Relaxed crystal structures

AuInI4 (I-4), relaxed in r2SCAN+rVV10:
{"group": "I-4", "cell": {"a": 6.203, "c": 12.136}, "sites": [["Au", "2a", 0, 0, 0], ["In", "2c", 0, 0.5, 0.25], ["I", "8g", 0.2762, 0.2574, 0.1236]]}

AuInI4 (P21/m), relaxed in r2SCAN+rVV10:
{"group": "P2_1/m", "cell": {"a": 7.751, "b": 8.745, "c": 7.513, "beta": 106.69}, "sites": [["Au", "2a", 0, 0, 0], ["In", "2e", 0.4175, 0.25, 0.1347], ["I", "4f", 0.2783, 1.0006, 0.2884], ["I", "2e", 0.7797, 0.25, 0.2617], ["I", "2e", 0.2584, 0.25, 0.7654]]}

Cs4InI5 (I4), relaxed in r2SCAN+rVV10:
{"group": "I4", "cell": {"a": 11.829, "c": 7.611}, "sites": [["Cs", "8c", 0.0939, 0.2974, 0], ["In", "2a", 0, 0, 0.5214], ["I", "2a", 0, 0, 0.1054], ["I", "8c", 0.0946, 0.2845, 0.5005]]}

AgInI4 (I-4), relaxed in r2SCAN+rVV10:
{"group": "I-4", "cell": {"a": 6.283, "c": 12.161}, "sites": [["Ag", "2a", 0, 0, 0], ["In", "2c", 0, 0.5, 0.25], ["I", "8g", 0.2378, 0.2261, 0.3757]]}

AgInI4 (P2/c), relaxed in r2SCAN+rVV10:
{"group": "P2/c", "cell": {"a": 6.93, "b": 8.443, "c": 7.32, "beta": 95.83}, "sites": [["Ag", "2f", 0.5, 0.6382, 0.25], ["In", "2e", 0, 0.1365, 0.25], ["I", "4g", 0.2413, 0.1147, 0.9389], ["I", "4g", 0.2501, 0.3809, 0.419]]}

SrIn2I8 (C2/m), relaxed in r2SCAN+rVV10:
{"group": "C2/m", "cell": {"a": 15.596, "b": 8.728, "c": 7.303, "beta": 93.88}, "sites": [["Sr", "2a", 0, 0, 0], ["In", "4i", 0.1813, 0, 0.6187], ["I", "4i", 0.1852, 0, 0.2429], ["I", "4i", 0.3444, 0, 0.7637], ["I", "8j", 0.0876, 0.2479, 0.7328]]}

SrIn2I8 (I422), relaxed in r2SCAN+rVV10:
{"group": "I422", "cell": {"a": 8.39, "c": 15.511}, "sites": [["Sr", "2a", 0, 0, 0], ["In", "4c", 0, 0.5, 0], ["I", "16k", 0.3108, 0.1625, 0.1152]]}

SrIn2I8 (C2), relaxed in r2SCAN+rVV10:
{"group": "C2", "cell": {"a": 14.384, "b": 8.409, "c": 8.392, "beta": 104.22}, "sites": [["Sr", "2a", 0, 0, 0], ["In", "2a", 0, 0.4998, 0], ["In", "2b", 0, -0.0002, 0.5], ["I", "4c", 0.1265, 0.313, 0.2207], ["I", "4c", 0.1298, 0.84, 0.365], ["I", "4c", 0.1267, 0.6866, 0.8861], ["I", "4c", 0.1289, 0.1592, 0.7448]]}

SrInI3 (Cmcm), relaxed in r2SCAN+rVV10:
{"group": "Cmcm", "cell": {"a": 4.707, "b": 15.04, "c": 11.833}, "sites": [["Sr", "4a", 0, 0, 0], ["In", "4c", 0, 0.2509, 0.25], ["I", "4c", 0, 0.9131, 0.25], ["I", "8f", 0, 0.3568, 0.5599]]}

Cs4InI5 (P4), relaxed in r2SCAN+rVV10:
{"group": "P4", "cell": {"a": 9.973, "c": 4.556}, "sites": [["In", "1a", 0, 0, 0.08], ["Cs", "4d", 0.3955, 0.1981, -0.1134], ["I", "1b", 0.5, 0.5, 0.3869], ["I", "4d", 0.0971, 0.2938, 0.3893]]}
